Relaxed structures from a DFT study of As substituting for Si at the Σ7 (321)[-111] symmetric tilt grain boundary in diamond-cubic Si

They can include metastable forms and reference structures, such as a clean host or a free molecule. Learned potentials proposed many of the starting structures, and made any amorphous part.

A periodic cell (AsSi251, net moment 1 μB), relaxed in r2SCAN:
252
Lattice="12.5729 -5.8805 0 3.1432 11.7609 0 0 0 30.6674" pbc="T T T"
Si 6.672 -1.773 0.158
Si 3.531 4.106 0.157
Si 12.959 4.109 0.159
Si 5.875 0.252 0.953
Si 2.732 6.131 0.952
Si 12.16 6.133 0.954
Si 3.553 0.425 1.089
Si 12.984 0.428 1.092
Si 9.839 6.307 1.09
Si 13.008 -3.331 1.232
Si 9.865 2.545 1.233
Si 6.722 8.42 1.226
Si 2.771 2.522 1.683
Si 12.2 2.524 1.687
Si 9.056 8.403 1.685
Si 9.789 -1.377 2.04
Si 6.646 4.501 2.038
Si 3.502 10.384 2.034
Si 12.12 -1.381 2.21
Si 8.977 4.497 2.207
Si 5.834 10.372 2.198
Si 12.251 -5.078 2.72
Si 9.109 0.801 2.732
Si 5.966 6.679 2.729
Si 6.784 0.817 2.987
Si 3.641 6.698 2.985
Si 13.07 6.699 2.987
Si 9.042 -2.97 3.615
Si 5.901 2.91 3.614
Si 2.756 8.792 3.607
Si 6.696 -2.939 3.807
Si 3.554 2.941 3.803
Si 12.982 2.944 3.809
Si 3.555 -0.9 4.355
Si 12.985 -0.89 4.369
Si 5.925 -0.832 4.437
Si 2.782 5.048 4.433
Si 9.841 4.989 4.367
Si 12.211 5.052 4.44
Si 0.433 1.219 4.975
Si 9.863 1.216 4.994
Si 6.72 7.094 4.992
Si 2.772 1.188 5.131
Si 12.202 1.2 5.152
Si 9.059 7.08 5.152
Si 12.218 -2.583 5.796
Si 9.858 -2.539 5.781
Si 6.717 3.341 5.78
Si 9.076 3.3 5.8
Si 3.572 9.225 5.771
Si 5.933 9.178 5.795
Si 9.068 -0.447 6.506
Si 5.927 5.433 6.506
Si 15.356 5.442 6.483
Si 6.711 -0.424 6.595
Si 3.568 5.453 6.589
Si 12.998 5.461 6.598
Si 9.065 -4.191 7.272
Si 3.567 1.615 7.295
Si 12.996 1.635 7.322
Si 5.922 1.685 7.264
Si 9.853 7.516 7.324
Si 2.779 7.566 7.251
Si 13.003 -2.163 7.982
Si 5.929 -2.124 8.021
Si 2.785 3.728 7.984
Si 9.861 3.722 7.984
Si 12.214 3.756 8.019
Si 6.718 9.601 7.981
Si 2.79 -0.072 8.74
Si 9.854 -0.055 8.717
Si 12.214 -0.075 8.744
Si 0.428 -0.044 8.684
Si 6.715 5.826 8.718
Si 9.076 5.809 8.75
Si 9.854 -3.768 9.443
Si 12.212 -3.841 9.424
Si 9.068 2.039 9.419
Si 6.713 2.11 9.433
Si 5.926 7.92 9.418
Si 3.567 7.987 9.414
Si 6.71 -1.689 10.201
Si 9.059 -1.694 10.248
Si 3.569 4.145 10.15
Si 5.918 4.18 10.239
Si 12.995 4.187 10.198
Si 2.772 10.073 10.186
Si 2.796 6.271 10.806
Si 3.597 0.349 10.918
Si 13.013 0.338 10.92
Si 5.955 0.454 10.902
Si 9.876 6.229 10.928
Si 12.234 6.328 10.901
Si 12.986 -3.443 11.602
Si 2.784 2.445 11.577
Si 9.843 2.441 11.591
Si 12.209 2.444 11.58
Si 6.704 8.328 11.589
Si 9.073 8.332 11.581
Si 12.166 -1.36 12.344
Si 9.032 4.522 12.338
Si 5.884 10.412 12.32
Si 3.561 10.484 12.387
Si 9.839 -1.277 12.481
Si 6.708 4.597 12.471
Si 3.605 6.715 12.944
Si 6.741 0.919 13.089
Si 5.954 6.72 13.148
Si 13.025 6.797 13.081
Si 12.241 -5.052 13.168
Si 9.105 0.852 13.179
Si 6.841 -3 13.686
Si 3.707 2.873 13.681
Si 13.162 2.865 13.668
Si 2.882 8.75 13.795
Si 9.129 -2.911 14.055
Si 5.991 2.974 14.052
Si 5.892 -0.943 14.184
Si 2.758 4.933 14.161
Si 12.222 4.923 14.184
Si 3.615 -1.648 14.45
Si 9.946 4.221 14.45
Si 13.063 -1.672 14.462
Si 13.013 -3.984 15.173
Si 9.902 1.923 15.173
Si 6.704 7.806 15.155
Si 2.749 1.787 15.5
Si 12.221 1.782 15.501
Si 9.02 7.654 15.489
Si 3.519 -0.252 16.293
Si 12.982 -0.257 16.288
Si 9.838 5.628 16.278
Si 5.846 -0.427 16.43
Si 2.73 5.501 16.399
Si 12.166 5.461 16.425
Si 8.981 -2.541 16.568
Si 5.845 3.346 16.564
As 2.734 9.348 16.652
Si 6.642 -2.523 17.019
Si 3.509 3.396 17.015
Si 12.927 3.37 17.073
Si 12.202 -4.497 17.401
Si 9.064 1.383 17.372
Si 5.908 7.285 17.373
Si 6.726 1.386 17.539
Si 9.87 -4.489 17.556
Si 3.574 7.292 17.581
Si 9.742 -0.795 18.07
Si 6.59 5.096 18.066
Si 12.07 -0.807 18.33
Si 8.922 5.075 18.318
Si 3.443 11.024 18.268
Si 2.635 -0.806 18.351
Si 12.953 -2.898 18.968
Si 9.794 2.978 18.959
Si 6.665 8.859 18.964
Si 2.729 2.958 19.141
Si 9.014 8.824 19.148
Si 12.141 2.947 19.184
Si 5.873 0.902 19.708
Si 2.716 6.787 19.731
Si 12.151 6.78 19.718
Si 12.919 0.836 19.794
Si 3.503 0.851 19.784
Si 9.781 6.716 19.782
Si 8.992 -1.209 20.336
Si 5.847 4.674 20.336
Si 6.652 -1.193 20.492
Si 3.507 4.691 20.499
Si 12.924 4.694 20.525
Si 15.266 4.696 20.464
Si 9.778 -3.292 21.149
Si 12.139 -3.332 21.139
Si 8.991 2.544 21.131
Si 6.632 2.589 21.146
Si 5.853 8.423 21.133
Si 3.493 8.467 21.174
Si 2.718 0.433 21.948
Si 9.782 0.45 21.856
Si 0.358 0.479 21.925
Si 6.641 6.329 21.857
Si 8.999 6.304 21.942
Si 12.14 0.426 21.953
Si 12.933 -1.681 22.625
Si 9.784 4.195 22.622
Si 6.649 10.08 22.615
Si 5.862 -1.632 22.665
Si 2.717 4.249 22.672
Si 12.136 4.251 22.689
Si 8.994 -3.719 23.335
Si 5.852 2.162 23.333
Si 3.5 2.129 23.372
Si 12.925 2.129 23.373
Si 2.707 8.037 23.351
Si 9.783 8.007 23.364
Si 6.639 0.072 24.094
Si 8.999 0.053 24.069
Si 3.496 5.949 24.104
Si 5.857 5.932 24.069
Si 15.285 5.947 24.115
Si 12.923 5.958 24.108
Si 12.147 -2.113 24.793
Si 9.789 -2.041 24.774
Si 6.644 3.838 24.775
Si 9 3.766 24.79
Si 5.862 9.649 24.785
Si 3.503 9.721 24.782
Si 9.006 7.569 25.543
Si 12.944 -4.176 25.623
Si 2.72 1.689 25.551
Si 9.798 1.694 25.594
Si 12.148 1.689 25.55
Si 6.656 7.575 25.59
Si 3.483 -0.453 26.245
Si 12.911 -0.45 26.249
Si 9.767 5.429 26.246
Si 5.841 -0.351 26.27
Si 2.697 5.527 26.277
Si 12.124 5.532 26.28
Si 6.645 -2.453 26.923
Si 9.015 -2.451 26.945
Si 3.502 3.426 26.929
Si 5.871 3.429 26.946
Si 12.931 3.429 26.927
Si 2.728 9.309 26.95
Si 9.835 -4.53 27.69
Si 6.692 1.347 27.684
Si 3.549 7.227 27.687
Si 12.16 -4.602 27.84
Si 9.017 1.274 27.822
Si 5.875 7.154 27.818
Si 2.691 -0.921 28.422
Si 12.12 -0.918 28.425
Si 8.976 4.961 28.423
Si 9.762 -0.851 28.514
Si 6.619 5.029 28.512
Si 3.476 10.91 28.517
Si 2.571 3.002 29.022
Si 12.001 3.005 29.022
Si 8.859 8.885 29.019
Si 12.862 -2.967 29.404
Si 9.718 2.908 29.394
Si 6.577 8.786 29.391
Si 3.517 0.947 29.515
Si 12.946 0.95 29.518
Si 9.803 6.83 29.517
Si 5.787 1.659 29.794
Si 2.644 7.538 29.795
Si 12.071 7.542 29.798
Si 8.981 -1.917 30.504
Si 5.839 3.962 30.502
Si 2.695 9.841 30.502

A periodic cell (AsSi251, net moment 0.3 μB), relaxed in r2SCAN:
252
Lattice="12.5729 -5.8805 0 3.1432 11.7609 0 0 0 30.6674" pbc="T T T"
Si 6.68 -1.774 0.158
Si 3.537 4.107 0.158
Si 12.967 4.106 0.158
Si 5.884 0.253 0.955
Si 2.74 6.133 0.955
Si 12.17 6.133 0.955
Si 3.563 0.427 1.091
Si 12.992 0.427 1.093
Si 9.849 6.308 1.092
Si 13.015 -3.334 1.235
Si 9.873 2.546 1.236
Si 6.729 8.428 1.235
Si 2.779 2.523 1.687
Si 12.209 2.524 1.689
Si 9.065 8.404 1.688
Si 9.796 -1.374 2.041
Si 6.653 4.508 2.04
Si 3.51 10.388 2.04
Si 12.129 -1.381 2.212
Si 8.985 4.5 2.211
Si 5.842 10.381 2.212
Si 12.26 -5.076 2.736
Si 9.118 0.805 2.736
Si 5.973 6.686 2.736
Si 6.792 0.823 2.99
Si 3.648 6.704 2.991
Si 13.077 6.703 2.991
Si 9.05 -2.963 3.619
Si 5.907 2.917 3.617
Si 2.764 8.798 3.619
Si 6.703 -2.931 3.811
Si 3.559 2.949 3.81
Si 12.989 2.949 3.813
Si 3.562 -0.883 4.372
Si 12.991 -0.885 4.373
Si 5.933 -0.823 4.443
Si 9.848 4.996 4.372
Si 2.788 5.056 4.442
Si 12.217 5.057 4.444
Si 0.439 1.225 4.999
Si 9.87 1.225 5.001
Si 6.725 7.107 4.999
Si 2.778 1.208 5.156
Si 12.209 1.206 5.159
Si 9.065 7.088 5.156
Si 12.224 -2.572 5.808
Si 9.865 -2.528 5.788
Si 9.081 3.309 5.806
Si 6.721 3.353 5.786
Si 3.579 9.234 5.788
Si 5.939 9.192 5.808
Si 9.078 -0.435 6.517
Si 5.931 5.446 6.513
Si 15.359 5.446 6.515
Si 6.718 -0.409 6.602
Si 3.572 5.469 6.601
Si 13.001 5.47 6.603
Si 9.068 -4.18 7.275
Si 3.57 1.648 7.328
Si 13.002 1.646 7.331
Si 5.925 1.7 7.272
Si 9.856 7.529 7.328
Si 2.784 7.579 7.274
Si 5.934 -2.109 8.024
Si 13.007 -2.146 7.996
Si 9.863 3.736 7.992
Si 2.787 3.769 8.024
Si 12.217 3.767 8.023
Si 6.723 9.621 7.994
Si 0.427 -0.036 8.728
Si 9.865 -0.036 8.73
Si 6.718 5.846 8.723
Si 2.787 -0.052 8.759
Si 12.227 -0.058 8.762
Si 9.077 5.824 8.754
Si 9.849 -3.754 9.446
Si 12.208 -3.824 9.433
Si 6.711 2.128 9.441
Si 9.07 2.057 9.431
Si 5.931 7.94 9.431
Si 3.572 8.012 9.443
Si 6.718 -1.667 10.199
Si 3.572 4.209 10.201
Si 5.919 4.202 10.243
Si 12.993 4.204 10.203
Si 2.769 10.079 10.246
Si 9.063 -1.676 10.251
Si 3.584 0.368 10.938
Si 13.02 0.364 10.946
Si 5.942 0.469 10.899
Si 9.87 6.245 10.932
Si 2.807 6.349 10.899
Si 12.227 6.343 10.903
Si 12.975 -3.42 11.61
Si 2.77 2.477 11.576
Si 9.841 2.463 11.605
Si 12.211 2.468 11.586
Si 6.718 8.357 11.596
Si 9.084 8.357 11.577
Si 9.021 4.543 12.347
Si 5.873 10.424 12.345
Si 12.153 -1.341 12.35
Si 9.825 -1.261 12.489
Si 6.695 4.619 12.473
Si 3.548 10.494 12.472
Si 3.667 6.892 13.039
Si 6.718 0.939 13.081
Si 13.011 6.808 13.084
Si 12.222 -5.025 13.172
Si 9.081 0.871 13.175
Si 5.997 6.757 13.171
Si 6.846 -2.991 13.684
Si 3.687 2.865 13.686
Si 13.132 2.882 13.685
Si 9.13 -2.899 14.062
Si 5.975 3.001 14.06
As 2.723 4.988 14.126
Si 2.842 8.879 14.066
Si 5.901 -0.932 14.178
Si 12.189 4.94 14.184
Si 12.96 -1.698 14.498
Si 3.634 -1.648 14.456
Si 9.917 4.228 14.461
Si 12.969 -3.987 15.181
Si 9.855 1.926 15.17
Si 6.728 7.816 15.172
Si 2.711 1.782 15.5
Si 12.164 1.781 15.489
Si 9.034 7.664 15.49
Si 12.935 -0.254 16.294
Si 3.537 -0.246 16.285
Si 9.821 5.634 16.288
Si 5.858 -0.419 16.421
Si 2.681 5.434 16.431
Si 12.141 5.457 16.424
Si 8.981 -2.54 16.568
Si 5.841 3.343 16.57
Si 2.688 9.228 16.569
Si 6.644 -2.515 17.021
Si 3.506 3.351 17.023
Si 12.926 3.361 17.021
Si 12.185 -4.523 17.392
Si 9.055 1.378 17.376
Si 5.91 7.252 17.367
Si 6.723 1.385 17.544
Si 3.576 7.261 17.514
Si 9.856 -4.498 17.55
Si 9.729 -0.801 18.072
Si 6.592 5.081 18.075
Si 3.448 10.951 18.086
Si 2.631 -0.818 18.322
Si 12.053 -0.827 18.338
Si 8.919 5.062 18.324
Si 6.656 8.846 18.946
Si 12.941 -2.923 18.956
Si 9.802 2.967 18.953
Si 2.715 2.936 19.148
Si 12.149 2.933 19.145
Si 9.005 8.814 19.142
Si 5.864 0.889 19.706
Si 2.717 6.758 19.689
Si 12.145 6.765 19.71
Si 3.493 0.828 19.774
Si 12.92 0.824 19.779
Si 9.776 6.707 19.779
Si 8.983 -1.223 20.337
Si 5.843 4.657 20.336
Si 15.272 4.651 20.344
Si 6.643 -1.206 20.49
Si 3.503 4.675 20.49
Si 12.932 4.674 20.492
Si 12.133 -3.353 21.126
Si 9.772 -3.307 21.143
Si 8.992 2.531 21.123
Si 6.632 2.574 21.143
Si 3.489 8.446 21.131
Si 5.849 8.411 21.117
Si 9.78 0.438 21.85
Si 0.353 0.435 21.852
Si 2.712 0.415 21.935
Si 12.139 0.411 21.94
Si 6.638 6.319 21.85
Si 8.996 6.294 21.939
Si 12.931 -1.698 22.611
Si 9.788 4.184 22.61
Si 6.645 10.065 22.606
Si 5.857 -1.643 22.663
Si 2.713 4.236 22.663
Si 12.144 4.236 22.664
Si 8.993 -3.733 23.329
Si 5.851 2.148 23.329
Si 2.707 8.022 23.32
Si 3.497 2.115 23.36
Si 12.926 2.114 23.36
Si 9.782 7.996 23.361
Si 9 0.041 24.064
Si 6.638 0.061 24.09
Si 3.495 5.939 24.091
Si 5.856 5.922 24.064
Si 12.925 5.941 24.091
Si 15.286 5.92 24.064
Si 9.789 -2.053 24.768
Si 12.148 -2.125 24.782
Si 6.646 3.828 24.767
Si 9.005 3.757 24.781
Si 5.862 9.637 24.778
Si 3.502 9.704 24.761
Si 2.72 1.679 25.54
Si 12.15 1.678 25.541
Si 9.007 7.56 25.541
Si 12.944 -4.197 25.588
Si 9.801 1.684 25.588
Si 6.657 7.565 25.586
Si 3.484 -0.462 26.238
Si 12.914 -0.462 26.24
Si 9.771 5.419 26.24
Si 5.843 -0.359 26.268
Si 2.7 5.52 26.269
Si 12.13 5.521 26.269
Si 6.646 -2.462 26.921
Si 9.017 -2.459 26.941
Si 3.504 3.418 26.921
Si 5.874 3.422 26.941
Si 12.933 3.418 26.921
Si 2.731 9.3 26.937
Si 9.839 -4.54 27.682
Si 6.696 1.341 27.682
Si 3.553 7.22 27.682
Si 12.165 -4.613 27.818
Si 9.022 1.269 27.818
Si 5.878 7.149 27.817
Si 2.695 -0.925 28.417
Si 12.124 -0.925 28.419
Si 8.982 4.956 28.419
Si 9.766 -0.858 28.509
Si 6.624 5.023 28.508
Si 3.48 10.901 28.506
Si 2.578 2.999 29.02
Si 12.008 3 29.02
Si 8.865 8.881 29.02
Si 12.868 -2.977 29.392
Si 9.725 2.904 29.392
Si 6.581 8.785 29.392
Si 3.522 0.943 29.516
Si 12.952 0.943 29.517
Si 9.809 6.824 29.516
Si 5.792 1.656 29.793
Si 2.649 7.536 29.793
Si 12.079 7.537 29.794
Si 8.989 -1.92 30.503
Si 5.846 3.961 30.502
Si 2.703 9.84 30.501

A periodic cell (AsSi251, net moment 1 μB), relaxed in r2SCAN:
252
Lattice="12.5729 -5.8805 0 3.1432 11.7609 0 0 0 30.6674" pbc="T T T"
Si 6.679 -1.769 0.157
Si 3.535 4.111 0.157
Si 12.965 4.11 0.163
Si 5.883 0.258 0.954
Si 2.739 6.138 0.956
Si 12.169 6.137 0.957
Si 3.561 0.433 1.091
Si 12.99 0.432 1.096
Si 9.847 6.314 1.093
Si 13.014 -3.329 1.238
Si 9.871 2.552 1.236
Si 6.727 8.433 1.235
Si 2.778 2.529 1.688
Si 12.207 2.527 1.695
Si 9.064 8.41 1.688
Si 9.795 -1.371 2.041
Si 6.651 4.512 2.039
Si 3.509 10.392 2.041
Si 12.127 -1.376 2.217
Si 8.984 4.505 2.211
Si 5.841 10.387 2.211
Si 12.258 -5.071 2.739
Si 9.117 0.809 2.735
Si 5.971 6.69 2.735
Si 6.791 0.828 2.989
Si 3.646 6.709 2.992
Si 13.076 6.707 2.993
Si 9.05 -2.959 3.622
Si 5.906 2.922 3.618
Si 2.762 8.804 3.621
Si 6.702 -2.926 3.811
Si 3.559 2.954 3.811
Si 12.988 2.951 3.82
Si 3.562 -0.877 4.372
Si 12.99 -0.881 4.379
Si 5.934 -0.817 4.444
Si 9.847 5.001 4.372
Si 2.788 5.061 4.444
Si 12.217 5.06 4.447
Si 0.439 1.231 5.004
Si 9.872 1.229 4.998
Si 6.725 7.111 4.999
Si 2.779 1.214 5.159
Si 12.211 1.209 5.171
Si 9.064 7.093 5.156
Si 12.226 -2.567 5.818
Si 9.865 -2.525 5.791
Si 9.083 3.312 5.806
Si 6.722 3.357 5.786
Si 3.576 9.241 5.789
Si 5.936 9.197 5.804
Si 9.084 -0.429 6.516
Si 5.932 5.45 6.513
Si 15.36 5.454 6.52
Si 6.722 -0.404 6.603
Si 3.573 5.474 6.602
Si 13.001 5.472 6.606
Si 9.07 -4.179 7.278
Si 13.005 1.644 7.349
Si 3.572 1.655 7.331
Si 5.928 1.705 7.275
Si 9.857 7.533 7.327
Si 2.787 7.584 7.275
Si 5.929 -2.105 8.018
Si 13.009 -2.143 8.009
Si 9.867 3.738 7.992
Si 2.791 3.777 8.03
Si 12.222 3.77 8.032
Si 6.721 9.627 7.987
Si 0.427 -0.026 8.734
Si 9.876 -0.03 8.726
Si 6.721 5.848 8.724
Si 12.24 -0.058 8.797
Si 2.788 -0.047 8.759
Si 9.081 5.826 8.754
Si 9.851 -3.749 9.448
Si 6.717 2.133 9.444
Si 9.077 2.059 9.431
Si 5.941 7.945 9.426
Si 3.582 8.013 9.44
Si 12.21 -3.816 9.456
Si 6.716 -1.661 10.189
Si 9.054 -1.669 10.23
Si 3.574 4.219 10.207
Si 5.923 4.206 10.248
Si 13.001 4.204 10.212
Si 2.778 10.079 10.245
Si 3.588 0.377 10.936
Si 5.944 0.473 10.9
Si 9.879 6.245 10.931
Si 12.236 6.346 10.911
Si 2.839 6.367 10.925
Si 13.049 0.355 10.992
Si 12.981 -3.418 11.639
Si 2.775 2.482 11.58
Si 9.852 2.457 11.604
Si 12.224 2.461 11.595
Si 6.753 8.369 11.581
Si 9.111 8.363 11.579
Si 9.036 4.536 12.345
Si 5.891 10.425 12.34
Si 9.833 -1.259 12.449
Si 12.171 -1.349 12.415
Si 6.712 4.618 12.476
Si 3.563 10.483 12.47
Si 6.712 0.943 13.084
Si 13.022 6.806 13.093
Si 3.74 6.872 13.069
Si 12.232 -5.054 13.176
Si 9.078 0.863 13.166
Si 6.06 6.772 13.157
Si 6.893 -2.992 13.684
Si 3.655 2.947 13.684
Si 13.156 2.863 13.693
As 2.625 5.058 14.021
Si 9.192 -2.877 14.073
Si 5.953 3.007 14.055
Si 2.872 8.862 14.06
Si 5.921 -0.944 14.177
Si 12.21 4.925 14.187
Si 3.65 -1.648 14.451
Si 9.936 4.22 14.457
Si 12.345 -1.86 14.686
Si 12.942 -4.06 15.219
Si 9.87 1.915 15.16
Si 6.762 7.814 15.171
Si 12.177 1.74 15.483
Si 2.697 1.81 15.478
Si 9.065 7.666 15.489
Si 12.922 -0.311 16.291
Si 3.534 -0.222 16.26
Si 2.665 5.414 16.331
Si 9.831 5.627 16.282
Si 5.859 -0.421 16.418
Si 12.148 5.434 16.43
Si 8.992 -2.544 16.573
Si 5.84 3.338 16.563
Si 2.696 9.213 16.565
Si 6.654 -2.513 17.027
Si 12.933 3.331 17.015
Si 3.503 3.364 16.998
Si 5.898 7.243 17.349
Si 12.182 -4.566 17.423
Si 9.063 1.372 17.368
Si 6.73 1.383 17.537
Si 3.552 7.222 17.477
Si 9.854 -4.514 17.554
Si 9.742 -0.805 18.075
Si 6.594 5.077 18.064
Si 3.455 10.92 18.102
Si 2.641 -0.816 18.303
Si 8.921 5.057 18.317
Si 12.063 -0.822 18.358
Si 9.807 2.962 18.948
Si 6.65 8.841 18.931
Si 12.939 -2.929 18.954
Si 2.715 2.944 19.127
Si 12.155 2.925 19.144
Si 8.998 8.808 19.139
Si 5.866 0.889 19.698
Si 2.721 6.752 19.674
Si 12.142 6.76 19.713
Si 3.495 0.833 19.759
Si 12.927 0.823 19.795
Si 9.774 6.702 19.777
Si 8.98 -1.225 20.333
Si 5.844 4.657 20.328
Si 15.274 4.639 20.352
Si 6.639 -1.208 20.483
Si 3.503 4.672 20.483
Si 12.933 4.668 20.49
Si 12.134 -3.357 21.126
Si 9.772 -3.309 21.14
Si 8.995 2.529 21.118
Si 6.634 2.574 21.135
Si 3.49 8.433 21.128
Si 5.85 8.412 21.109
Si 9.78 0.435 21.848
Si 6.637 6.319 21.844
Si 0.354 0.432 21.853
Si 2.714 0.418 21.924
Si 12.14 0.41 21.949
Si 8.995 6.292 21.937
Si 12.931 -1.702 22.613
Si 9.788 4.182 22.609
Si 6.644 10.067 22.599
Si 5.857 -1.642 22.659
Si 2.714 4.236 22.658
Si 12.144 4.233 22.663
Si 8.993 -3.732 23.327
Si 5.852 2.15 23.323
Si 2.707 8.018 23.318
Si 3.497 2.115 23.354
Si 12.925 2.113 23.366
Si 9.781 7.996 23.357
Si 8.999 0.042 24.063
Si 6.638 0.062 24.087
Si 3.494 5.937 24.09
Si 5.856 5.924 24.059
Si 12.925 5.941 24.088
Si 15.287 5.92 24.065
Si 9.788 -2.053 24.767
Si 12.147 -2.125 24.784
Si 6.646 3.829 24.763
Si 9.004 3.758 24.78
Si 5.861 9.64 24.772
Si 3.502 9.702 24.759
Si 2.72 1.681 25.536
Si 12.15 1.68 25.546
Si 9.006 7.562 25.538
Si 12.943 -4.197 25.589
Si 9.8 1.685 25.588
Si 6.656 7.568 25.582
Si 3.483 -0.46 26.235
Si 12.913 -0.461 26.242
Si 9.77 5.422 26.238
Si 5.842 -0.356 26.265
Si 2.699 5.521 26.268
Si 12.129 5.523 26.267
Si 6.645 -2.459 26.919
Si 9.016 -2.456 26.94
Si 3.502 3.419 26.92
Si 5.873 3.425 26.937
Si 12.932 3.421 26.924
Si 2.731 9.302 26.935
Si 9.838 -4.537 27.682
Si 6.694 1.345 27.68
Si 3.551 7.223 27.682
Si 12.164 -4.61 27.82
Si 9.02 1.272 27.819
Si 5.877 7.154 27.815
Si 2.694 -0.921 28.416
Si 12.123 -0.922 28.422
Si 8.981 4.96 28.419
Si 9.765 -0.855 28.509
Si 6.622 5.027 28.506
Si 3.479 10.904 28.505
Si 2.576 3.004 29.02
Si 12.007 3.004 29.024
Si 8.863 8.885 29.019
Si 12.866 -2.974 29.395
Si 9.723 2.908 29.393
Si 6.58 8.789 29.391
Si 3.52 0.948 29.515
Si 12.95 0.947 29.52
Si 9.808 6.829 29.517
Si 5.791 1.661 29.791
Si 2.648 7.54 29.794
Si 12.078 7.539 29.794
Si 8.988 -1.917 30.503
Si 5.843 3.966 30.5
Si 2.701 9.844 30.502
